Relaxed structures from a DFT study of these cases:
- a Ga vacancy near the interface of amorphous Al2O3 on amorphous InGaZnO4
- a Ga vacancy with added H near the interface of amorphous Al2O3 on amorphous InGaZnO4

They can include metastable forms and reference structures, such as a clean host or a free molecule. Learned potentials proposed many of the starting structures, and made any amorphous part.

A periodic cell (Al52Ga19In20O158Zn20, net moment 1 μB), relaxed in r2SCAN:
269
Lattice="11 0 0 0 11 0 0 0 25.6374" pbc="T T T"
O 7.582 9.471 0.226
Ga 8.292 3.734 0.32
O 0.283 9.905 0.259
In 2.569 3.923 0.498
Zn 6.927 0.237 0.672
Zn 3.557 0.503 0.664
O 5.708 7.178 0.675
Ga 5.69 5.286 1.092
O 8.962 5.31 1.1
In 3.569 7.486 1.093
O 1.381 7.695 1.134
In 9.41 9.066 1.078
O 5.858 3.202 1.194
In 10.941 6.124 1.163
O 3.836 5.361 1.314
O 3.091 2.171 1.63
O 9.065 2.64 1.622
Zn 10.967 2.875 1.649
O 3.347 9.775 1.583
O 0.401 0.957 1.758
Zn 1.47 9.604 1.865
O 0.918 4.452 2.186
O 5.816 0.258 2.336
O 8.806 10.556 2.509
Ga 5.799 2.079 2.592
O 9.645 7.506 2.556
O 6.382 5.519 2.888
Zn 8.437 5.778 2.962
Ga 10.384 0.264 3.113
O 4.272 7.654 3.113
Ga 2.834 1.968 3.42
Zn 8.831 2.818 3.524
O 0.407 9.686 3.522
In 4.277 9.832 3.485
O 1.065 6.694 3.747
O 7.145 2.025 3.872
O 4.582 2.621 3.916
Zn 4.984 4.636 3.996
Ga 1.326 4.844 3.977
Ga 10.726 7.941 4.009
O 2.887 0.297 4.117
O 9.333 4.503 4.249
In 7.387 10.868 4.183
In 6.014 7.278 4.327
O 1.632 2.958 4.354
Zn 2.885 7.084 4.355
O 6.037 9.337 4.431
O 10.086 1.408 4.523
O 3.196 5.133 4.581
O 7.9 6.848 5.06
Zn 1.619 10.14 5.064
O 2.99 8.807 5.192
Ga 5.693 2.337 5.539
Zn 0.095 2.869 5.643
O 6.147 4.156 5.56
O 8.742 9.996 5.553
O 10.628 8.066 5.807
O 0.816 4.827 5.893
O 6.518 0.786 5.993
In 8.3 4.941 5.975
O 5.015 6.793 6.149
In 2.747 3.915 6.331
In 9.763 0.463 6.553
O 4.112 2.248 6.641
In 8.639 8.178 6.694
Zn 0.305 6.474 6.753
O 0.824 10.668 6.758
O 9.695 2.559 7.047
In 3.85 8.249 7.044
Zn 2.701 0.775 7.22
O 1.47 2.408 7.158
Zn 5.688 5.348 7.313
O 9.423 6.214 7.391
O 4.114 10.304 7.498
O 1.734 7.597 7.655
In 6.277 10.694 7.749
O 7.425 4.387 7.801
O 6.974 8.69 7.916
Ga 0.79 9.196 7.914
O 3.949 4.475 7.978
O 8.366 0.366 8.177
In 8.02 2.5 8.519
Ga 4.34 2.548 8.577
O 10.056 9.013 8.582
O 6.027 1.782 8.687
In 0.201 2.949 8.757
Zn 8.56 5.459 9.03
O 3.267 1.057 9.191
O 4.118 8.219 9.162
O 5.824 5.981 9.294
O 1.838 9.668 9.412
O 10.894 1.045 9.543
Ga 3.818 10.086 9.56
O 9.413 3.746 9.65
Ga 4.242 5.203 9.738
Zn 2.252 7.606 9.749
In 6.184 7.987 9.832
O 1.594 3.871 9.953
O 5.709 10.275 9.966
In 9.276 10.907 10.018
Ga 9.965 7.941 10.134
Zn 1.587 0.438 10.174
O 8.375 7.012 10.172
O 4.378 3.399 10.289
O 0.446 6.954 10.385
Zn 6.09 1.162 10.581
O 8.018 1.51 10.628
O 3.072 6.151 10.754
Ga 2.804 3.051 11.213
O 9.719 9.386 11.332
In 1.021 5.285 11.497
O 3.369 9.802 11.628
O 2.051 1.478 11.677
In 9.17 2.881 11.685
Zn 7.824 6.481 12.011
O 6.189 7.676 11.972
O 5.169 1.367 12.228
O 10.921 3.669 12.306
O 8.155 4.651 12.373
O 2.692 4.254 12.592
O 5.322 4.715 12.639
Zn 4.84 10.48 12.552
Zn 3.702 5.892 12.72
O 10.024 1.115 12.812
Ga 0.871 1.295 13.036
Ga 2.398 9.157 13.138
Ga 9.866 9.068 13.182
O 3.335 7.542 13.448
O 8.451 7.847 13.388
O 0.607 8.363 13.357
Ga 5.89 2.191 13.627
O 0.562 5.696 13.592
Ga 6.655 8.355 13.646
O 7.698 2.419 13.835
O 5.615 4.098 13.814
O 1.553 10.773 13.805
O 6.2 10.163 13.924
Al 8.014 4.196 14.045
Al 0.187 4.053 14.085
O 1.022 2.518 14.347
Al 0.677 7.08 14.597
O 9.581 10.036 14.715
In 9.309 1.148 14.83
O 9.553 3.85 14.844
O 7.498 5.612 14.986
O 3.224 9.367 15.038
O 5.801 7.645 15.202
O 5.294 1.523 15.266
Al 3.647 7.611 15.283
O 4.107 5.822 15.365
Al 1.979 10.502 15.523
Al 6.151 10.958 15.544
O 10.269 7.311 15.622
Al 5.806 5.76 15.729
O 1.982 6.873 15.713
O 3.098 3.462 15.843
O 0.726 4.324 16.043
Al 8.693 6.575 15.996
O 7.753 0.426 16.14
Al 1.47 2.571 16.082
Al 2.524 5.143 16.054
Al 9.907 9.026 16.188
O 2.288 1.024 16.289
O 0.596 9.694 16.342
Al 4.6 2.796 16.39
O 8.23 8.285 16.393
O 10.565 1.929 16.49
O 5.814 4.104 16.578
Al 9.873 3.641 16.674
O 5.575 9.808 16.735
Al 6.537 8.25 16.884
O 8.961 5.21 17.139
O 8.106 2.873 17.224
O 6.645 6.389 17.325
O 3.978 7.752 17.284
Al 7.294 4.41 17.537
Al 7.88 1.209 17.734
O 2.54 5.28 17.841
Al 4.266 9.377 17.844
O 2.818 10.247 17.772
O 4.348 1.985 17.912
O 1.574 2.623 18.046
Al 1.094 9.643 18.043
Al 2.679 1.098 18.134
Al 2.768 6.944 18.321
O 10.185 9.137 18.413
O 10.351 3.568 18.484
O 6.5 0.563 18.637
Al 10.898 1.825 18.598
Al 1.185 4.361 18.623
O 1.399 8.008 18.569
O 9.321 0.84 18.695
O 6.715 8.523 18.677
O 0.873 0.239 18.812
O 0.13 5.798 18.866
Al 7.204 6.812 19.11
Al 9.465 5.099 19.189
Al 10.713 7.487 19.232
O 7.474 4.788 19.274
O 8.949 6.889 19.301
Al 5.152 1.56 19.468
O 4.581 9.393 19.647
Al 9.499 10.325 19.589
Al 6.4 9.997 19.781
O 3.371 0.967 19.887
O 3.477 6.778 19.941
O 1.882 4.278 20.335
O 5.969 6.422 20.342
O 0.446 1.947 20.422
O 6.022 2.844 20.448
O 8.023 10.173 20.474
Al 0.976 0.231 20.696
Al 4.859 7.799 20.743
Al 6.178 4.661 20.777
O 2.096 9.807 20.846
O 5.6 0.396 20.876
O 9.771 4.754 20.917
Al 3.778 10.538 20.928
Al 2.96 5.507 21.048
O 0.118 7.528 20.97
O 10.459 10.368 21.036
Al 1.293 3.027 21.462
O 6.218 8.809 21.46
O 4.385 4.598 21.63
Al 6.616 1.695 21.819
Al 0.051 5.831 21.782
Al 1.682 8.207 21.758
O 3.62 8.242 22.017
O 1.817 6.302 22.139
Al 7.617 9.639 22.115
O 8.288 2.358 22.247
O 7.209 4.872 22.297
Al 8.905 4.218 22.385
O 0.994 0.496 22.512
O 2.685 2.485 22.499
O 0.399 3.975 22.626
O 3.879 10.962 22.747
Al 10.618 10.252 22.845
Al 4.147 3.391 22.913
O 7.006 0.117 23.001
O 9.074 9.088 22.976
O 5.622 2.426 23.123
O 9.79 5.968 23.07
Al 2.466 0.871 23.296
O 0.78 8.879 23.271
O 5.036 6.437 23.622
Al 4.146 7.903 23.645
Al 6.589 5.753 23.718
Al 5.362 10.827 23.728
Al 9.276 7.478 23.763
Al 8.713 1.727 23.869
O 10.008 0.531 24.181
O 9.315 3.552 24.218
O 7.585 7.163 24.206
Al 0.104 3.922 24.332
O 5.361 9.124 24.255
O 4.058 3.472 24.686
O 2.827 8.034 24.775
O 2.146 0.526 24.955
Al 5.715 2.647 25.024
Al 1.046 8.395 25.014
O 6.685 4.594 25.105
O 5.201 0.808 25.216
O 7.507 1.95 25.177
O 0.997 5.137 25.215
O 10.267 7.665 25.229
Al 6.555 8.215 25.212
O 0.583 2.566 25.356
Al 0.445 0.731 25.514

A periodic cell (Al52Ga19In20O158Zn20, net moment 1 μB), relaxed in r2SCAN:
269
Lattice="11 0 0 0 11 0 0 0 25.6374" pbc="T T T"
O 7.581 9.472 0.227
Ga 8.298 3.723 0.31
O 0.287 9.908 0.258
In 2.579 3.932 0.494
Zn 6.923 0.235 0.657
Zn 3.557 0.514 0.674
O 5.721 7.179 0.667
Ga 5.704 5.291 1.073
O 8.985 5.296 1.08
In 3.591 7.496 1.08
O 1.398 7.7 1.13
In 9.416 9.072 1.058
O 5.868 3.21 1.183
In 10.957 6.128 1.155
O 3.85 5.366 1.321
O 3.096 2.182 1.635
O 9.078 2.633 1.616
Zn 10.98 2.881 1.64
O 3.365 9.79 1.603
O 0.424 0.963 1.75
Zn 1.488 9.612 1.845
O 0.939 4.452 2.181
O 5.846 0.268 2.344
O 9.642 7.504 2.53
O 8.831 10.553 2.507
Ga 5.83 2.091 2.579
O 6.414 5.53 2.866
Zn 8.454 5.766 2.931
Ga 10.407 0.273 3.098
O 4.318 7.657 3.09
Ga 2.858 1.99 3.427
Zn 8.87 2.83 3.519
O 0.425 9.692 3.5
In 4.303 9.846 3.501
O 1.073 6.702 3.713
O 7.176 2.054 3.857
O 4.611 2.655 3.89
Zn 5.006 4.661 3.96
Ga 1.35 4.855 3.965
Ga 10.729 7.947 3.966
O 2.928 0.334 4.161
O 9.383 4.522 4.225
In 7.413 10.883 4.156
Zn 2.89 7.11 4.282
In 6.049 7.287 4.311
O 1.668 2.983 4.373
O 6.078 9.342 4.421
O 10.13 1.424 4.506
O 3.23 5.171 4.579
Zn 1.641 10.123 5.029
O 7.916 6.849 5.085
O 3.032 8.818 5.13
Ga 5.728 2.378 5.497
O 6.191 4.188 5.527
O 8.732 10.036 5.583
Zn 0.139 2.922 5.658
O 10.613 8.095 5.753
O 6.514 0.81 5.94
O 0.852 4.875 5.875
In 8.389 4.944 5.974
O 5.068 6.825 6.157
In 2.793 4.016 6.355
In 9.829 0.501 6.518
O 4.129 2.317 6.596
Zn 0.331 6.527 6.707
In 8.676 8.186 6.682
O 0.891 10.709 6.73
O 9.724 2.611 7.012
In 3.794 8.19 7.024
Zn 2.689 0.873 7.081
O 1.506 2.536 7.2
Zn 5.792 5.38 7.232
O 4.163 10.304 7.325
O 9.469 6.233 7.397
O 1.764 7.638 7.484
In 6.381 10.711 7.67
O 7.471 4.404 7.783
Ga 0.896 9.203 7.887
O 4.094 4.509 8.016
O 7.089 8.732 7.99
O 8.433 0.388 8.127
In 8.086 2.517 8.511
Ga 4.412 2.574 8.523
O 6.085 1.817 8.64
O 10.202 8.993 8.612
In 0.24 3.041 8.811
Zn 8.577 5.484 9.044
O 3.284 1.131 9.073
O 4.117 8.252 9.172
Ga 3.869 10.222 9.206
O 6.063 6.084 9.29
O 1.955 9.779 9.332
O 10.942 1.085 9.467
O 9.435 3.747 9.666
Ga 4.598 5.144 9.751
O 5.653 10.363 9.822
In 6.186 8.114 9.853
O 1.671 4.009 9.992
In 9.342 10.91 9.959
Zn 1.617 0.485 10.141
Ga 10.246 7.945 10.179
O 4.477 3.378 10.324
O 8.733 6.912 10.324
Zn 2.553 8.103 10.49
Zn 6.105 1.194 10.569
O 8.04 1.477 10.569
O 0.837 7.106 10.567
O 3.596 6.216 10.974
Ga 2.827 3.046 11.171
O 9.763 9.411 11.275
O 2.074 1.471 11.665
In 1.064 5.305 11.658
O 3.203 9.524 11.725
In 9.121 2.798 11.758
O 4.601 6.087 11.889
O 5.994 8.41 11.935
Zn 8.359 6.368 12.14
O 5.133 1.136 12.189
O 10.873 3.66 12.285
Zn 4.976 10.16 12.31
O 8.09 4.566 12.38
O 2.69 4.221 12.55
O 10.073 1.034 12.775
Ga 0.901 1.262 13.059
Ga 9.79 9.16 13.121
O 8.4 7.862 13.315
O 0.446 8.426 13.318
Ga 2.273 9.146 13.278
Ga 5.813 2.056 13.587
Zn 4.078 4.877 13.586
O 0.4 5.648 13.636
O 7.682 2.219 13.671
O 2.647 7.331 13.66
Ga 6.658 8.411 13.693
O 5.756 3.902 13.818
O 1.576 10.795 13.923
Al 7.651 4.071 14.021
O 6.224 10.18 14.01
Al 0 4.004 14.097
O 0.935 2.517 14.349
Al 0.857 7.089 14.478
O 9.486 10.053 14.675
In 9.244 1.163 14.805
O 9.363 3.72 14.841
O 7.476 5.599 14.995
O 3.215 9.303 15.093
O 5.81 7.623 15.203
O 5.255 1.493 15.302
O 4.088 5.787 15.325
Al 3.47 7.538 15.343
O 10.312 7.287 15.484
Al 2.015 10.474 15.648
Al 6.131 10.954 15.594
O 3.048 3.469 15.796
Al 5.819 5.806 15.796
Al 8.771 6.514 15.918
O 1.877 6.779 15.931
Al 9.918 8.968 16.026
Al 1.378 2.536 16.088
O 0.617 4.273 16.065
O 7.738 0.425 16.181
Al 2.361 5.073 16.158
O 2.271 1.047 16.311
Al 4.578 2.804 16.377
O 8.278 8.219 16.376
O 0.543 9.674 16.363
O 10.524 1.895 16.52
Al 9.79 3.597 16.69
O 5.755 4.145 16.65
O 5.566 9.769 16.772
Al 6.589 8.252 16.898
O 8.942 5.203 17.14
O 8.056 2.87 17.263
O 3.93 7.685 17.281
O 6.607 6.407 17.377
Al 7.264 4.42 17.565
O 2.765 10.205 17.699
Al 7.864 1.2 17.764
Al 4.219 9.322 17.821
O 4.308 2.003 17.914
O 2.52 5.191 17.915
Al 2.647 1.094 18.142
O 1.533 2.613 18.061
Al 1.012 9.608 18.082
Al 2.709 6.891 18.323
O 10.307 3.548 18.512
O 6.471 0.56 18.649
Al 10.867 1.806 18.61
O 1.384 7.988 18.617
O 10.204 9.124 18.556
O 9.298 0.832 18.736
Al 1.138 4.314 18.697
O 6.763 8.536 18.694
O 0.875 0.233 18.823
O 0.119 5.777 18.916
Al 7.203 6.819 19.133
Al 9.447 5.082 19.22
O 7.466 4.78 19.3
O 8.941 6.865 19.35
Al 10.694 7.474 19.289
Al 5.124 1.554 19.46
O 4.559 9.368 19.624
Al 9.472 10.323 19.64
Al 6.382 9.995 19.779
O 3.354 0.933 19.875
O 3.458 6.753 19.94
O 0.436 1.939 20.437
O 1.87 4.251 20.38
O 5.957 6.419 20.351
O 6.001 2.832 20.452
O 7.99 10.196 20.509
Al 0.962 0.224 20.71
Al 4.837 7.785 20.73
Al 6.168 4.653 20.775
O 5.568 0.382 20.881
O 9.767 4.728 20.947
O 2.076 9.797 20.859
Al 3.766 10.513 20.929
O 0.099 7.505 21.024
Al 2.953 5.492 21.061
O 10.437 10.39 21.079
Al 1.289 2.996 21.495
O 6.193 8.801 21.463
O 4.384 4.592 21.639
Al 6.601 1.679 21.81
Al 0.056 5.799 21.812
Al 1.67 8.193 21.77
O 3.61 8.239 22.011
Al 7.594 9.625 22.13
O 8.272 2.345 22.249
O 1.822 6.291 22.161
O 7.198 4.863 22.299
Al 8.884 4.196 22.394
O 0.99 0.503 22.531
O 2.696 2.466 22.511
O 0.416 3.968 22.647
O 3.87 10.94 22.754
Al 4.149 3.382 22.915
Al 10.609 10.252 22.866
O 6.998 0.112 23.013
O 9.062 9.081 22.988
O 5.617 2.409 23.127
O 9.793 5.939 23.103
Al 2.47 0.857 23.306
O 0.779 8.883 23.282
O 5.033 6.44 23.631
Al 4.15 7.908 23.635
Al 6.587 5.755 23.711
Al 5.354 10.828 23.729
Al 9.283 7.466 23.761
Al 8.699 1.707 23.865
O 10 0.524 24.197
O 9.311 3.53 24.215
O 7.588 7.161 24.199
Al 0.095 3.928 24.34
O 5.365 9.125 24.254
O 4.066 3.478 24.688
O 2.838 8.049 24.774
O 2.15 0.524 24.967
Al 5.716 2.644 25.019
Al 1.053 8.398 25.012
O 6.695 4.596 25.098
O 5.196 0.807 25.222
O 7.503 1.943 25.18
O 1.005 5.138 25.216
O 10.274 7.665 25.229
Al 6.562 8.216 25.201
O 0.587 2.57 25.354
Al 0.447 0.736 25.51

A periodic cell (Al52Ga19In20O158Zn20, net moment 1 μB), relaxed in r2SCAN:
269
Lattice="11 0 0 0 11 0 0 0 25.6374" pbc="T T T"
O 7.578 9.469 0.228
Ga 8.298 3.734 0.312
O 0.284 9.909 0.263
In 2.575 3.928 0.49
Zn 6.925 0.236 0.656
Zn 3.554 0.508 0.655
O 5.716 7.187 0.692
Ga 5.697 5.293 1.085
O 8.968 5.308 1.104
In 3.573 7.488 1.087
O 1.384 7.698 1.136
In 9.409 9.065 1.071
O 5.858 3.203 1.193
In 10.944 6.126 1.156
O 3.842 5.362 1.322
O 3.094 2.177 1.628
O 9.066 2.642 1.623
Zn 10.97 2.881 1.64
O 3.352 9.781 1.58
O 0.41 0.963 1.757
Zn 1.475 9.608 1.86
O 0.919 4.456 2.194
O 5.833 0.259 2.342
O 8.815 10.557 2.506
Ga 5.808 2.082 2.589
O 9.649 7.508 2.561
O 6.388 5.524 2.889
Zn 8.444 5.777 2.962
Ga 10.391 0.268 3.106
O 4.268 7.66 3.116
Ga 2.836 1.974 3.415
Zn 8.836 2.825 3.521
O 0.419 9.694 3.527
In 4.287 9.838 3.475
O 1.079 6.701 3.757
O 7.147 2.035 3.881
O 4.586 2.625 3.913
Zn 4.982 4.637 3.975
Ga 1.338 4.851 3.979
Ga 10.739 7.948 4.003
O 2.901 0.303 4.113
In 7.388 10.867 4.167
O 9.336 4.506 4.262
In 6.012 7.277 4.325
O 1.651 2.965 4.371
Zn 2.892 7.095 4.365
O 6.042 9.335 4.428
O 10.102 1.42 4.516
O 3.207 5.14 4.59
O 7.891 6.84 5.079
Zn 1.632 10.162 5.063
O 2.992 8.82 5.209
Ga 5.701 2.34 5.527
O 8.757 10.001 5.527
Zn 0.101 2.886 5.648
O 6.144 4.163 5.557
O 10.631 8.058 5.806
O 0.825 4.834 5.901
O 6.502 0.777 5.984
In 8.314 4.935 5.993
O 5.003 6.814 6.155
In 2.759 3.911 6.332
In 9.768 0.478 6.526
O 4.129 2.246 6.656
In 8.645 8.186 6.668
Zn 0.295 6.472 6.76
O 0.832 10.678 6.763
O 9.702 2.572 7.047
In 3.829 8.255 7.058
O 1.479 2.424 7.178
Zn 2.691 0.789 7.277
Zn 5.69 5.34 7.264
O 9.412 6.223 7.423
O 4.095 10.294 7.574
O 1.727 7.598 7.675
O 7.42 4.371 7.808
In 6.272 10.721 7.755
O 6.971 8.712 7.872
Ga 0.791 9.208 7.915
O 3.967 4.479 7.986
O 8.385 0.366 8.15
In 8.035 2.494 8.541
Ga 4.385 2.557 8.58
O 10.054 8.995 8.565
O 6.045 1.759 8.725
In 0.204 2.961 8.773
Zn 8.534 5.451 9.057
O 3.277 1.107 9.233
O 5.86 6.024 9.238
O 4.074 8.177 9.21
O 1.827 9.666 9.43
O 10.942 1.047 9.546
Ga 3.818 10.077 9.63
O 9.423 3.745 9.667
Ga 4.311 5.224 9.726
Zn 2.232 7.599 9.761
In 6.218 8.013 9.751
O 1.607 3.907 9.962
O 5.726 10.248 9.953
In 9.312 10.91 9.982
Ga 9.96 7.933 10.118
Zn 1.611 0.431 10.237
O 8.341 7.033 10.215
O 4.455 3.442 10.298
O 0.456 6.943 10.386
O 8.037 1.478 10.603
Zn 6.113 1.128 10.654
O 3.11 6.126 10.78
Ga 2.843 3.049 11.126
O 9.774 9.397 11.281
In 0.977 5.282 11.541
O 3.332 9.891 11.631
O 2.101 1.524 11.708
In 9.181 2.809 11.741
O 5.838 7.998 11.968
Zn 7.95 6.401 12.084
O 5.138 1.455 12.258
O 10.964 3.626 12.314
O 5.897 6.53 12.313
O 2.86 4.408 12.434
O 8.287 4.603 12.367
Zn 4.706 10.623 12.693
O 10.077 1.064 12.775
Zn 3.995 5.97 12.753
Ga 0.893 1.316 13.05
Ga 9.831 9.122 13.132
Ga 2.341 9.16 13.137
O 8.324 7.967 13.206
O 3.222 7.555 13.399
O 0.534 8.361 13.361
O 0.526 5.677 13.608
Ga 5.863 2.345 13.658
O 7.731 2.299 13.665
Ga 6.615 8.427 13.737
O 1.557 10.779 13.811
O 5.952 4.165 13.927
Al 7.864 4.154 14.012
O 6.138 10.212 13.959
Al 0.098 4.042 14.124
O 1.052 2.557 14.334
Al 0.613 7.078 14.618
O 9.522 10.069 14.654
In 9.261 1.19 14.794
O 9.46 3.736 14.837
O 7.585 5.658 14.991
O 3.209 9.362 15.031
O 4.028 5.781 15.143
Al 3.63 7.597 15.234
O 5.736 7.587 15.161
O 5.291 1.57 15.284
Al 5.759 5.457 15.253
Al 1.967 10.489 15.548
Al 6.136 0.005 15.581
O 10.178 7.322 15.617
O 1.952 6.886 15.709
O 3.076 3.465 15.836
O 0.682 4.33 16.01
Al 2.479 5.142 16.005
Al 1.444 2.576 16.086
Al 8.588 6.604 16.146
Al 9.84 9.054 16.107
O 7.748 0.463 16.15
O 2.263 1.029 16.279
O 8.156 8.384 16.335
O 0.534 9.702 16.323
Al 4.586 2.83 16.408
O 10.549 1.926 16.485
O 5.736 4.198 16.623
Al 9.808 3.618 16.683
O 5.545 9.8 16.719
Al 6.467 8.195 16.874
O 8.04 2.924 17.229
O 9.01 5.2 17.183
O 3.999 7.72 17.256
O 6.861 6.432 17.36
Al 7.25 4.516 17.53
Al 7.864 1.251 17.741
O 2.777 10.224 17.722
O 2.521 5.275 17.797
Al 4.235 9.364 17.82
O 4.322 1.993 17.913
O 1.564 2.625 18.036
Al 1.038 9.632 18.03
Al 2.657 1.09 18.122
Al 2.765 6.93 18.293
O 10.348 3.556 18.489
O 1.4 8.002 18.549
O 10.192 9.142 18.463
O 6.481 0.582 18.629
Al 10.892 1.825 18.598
Al 1.183 4.356 18.622
O 9.305 0.859 18.701
O 6.692 8.543 18.678
O 0.869 0.239 18.805
O 0.145 5.791 18.906
Al 7.236 6.857 19.133
Al 9.463 5.091 19.181
Al 10.723 7.489 19.247
O 7.475 4.788 19.298
O 8.973 6.899 19.331
Al 5.133 1.57 19.463
O 4.555 9.399 19.629
Al 9.485 10.341 19.595
Al 6.384 10.015 19.759
O 3.351 0.956 19.875
O 3.48 6.77 19.914
O 1.909 4.263 20.323
O 5.978 6.439 20.344
O 0.453 1.947 20.42
O 6.005 2.848 20.452
O 8.003 10.186 20.469
Al 0.972 0.231 20.693
Al 4.854 7.806 20.718
Al 6.195 4.672 20.757
O 5.582 0.401 20.87
O 9.772 4.749 20.919
O 2.087 9.804 20.852
Al 3.769 10.536 20.92
Al 2.968 5.508 21.035
O 0.12 7.54 20.985
O 10.443 10.392 21.044
Al 1.306 3.027 21.454
O 6.197 8.822 21.459
O 4.394 4.615 21.635
Al 6.607 1.699 21.809
Al 0.051 5.831 21.772
Al 1.68 8.204 21.76
O 3.617 8.225 22.009
O 1.819 6.295 22.126
Al 7.606 9.642 22.105
O 8.282 2.359 22.243
O 7.21 4.875 22.298
Al 8.901 4.214 22.377
O 0.993 0.498 22.515
O 2.697 2.482 22.494
O 0.415 3.973 22.622
O 3.875 10.954 22.744
Al 10.614 10.256 22.842
Al 4.153 3.399 22.906
O 7.003 0.121 22.998
O 9.065 9.09 22.971
O 5.622 2.426 23.125
O 9.801 5.966 23.074
Al 2.467 0.871 23.291
O 0.776 8.882 23.275
Al 4.146 7.904 23.637
Al 6.593 5.754 23.715
O 5.039 6.441 23.66
Al 5.36 10.827 23.72
Al 9.28 7.479 23.755
Al 8.707 1.723 23.861
O 10.004 0.531 24.185
O 9.317 3.55 24.213
O 7.59 7.162 24.207
Al 0.107 3.926 24.322
O 5.359 9.126 24.256
O 4.063 3.478 24.684
O 2.828 8.038 24.773
O 2.145 0.531 24.952
Al 5.716 2.648 25.019
Al 1.046 8.4 25.012
O 6.692 4.598 25.109
O 5.201 0.807 25.214
O 7.508 1.951 25.176
O 1 5.136 25.216
O 10.266 7.668 25.23
Al 6.553 8.212 25.206
O 0.583 2.571 25.355
Al 0.444 0.735 25.506
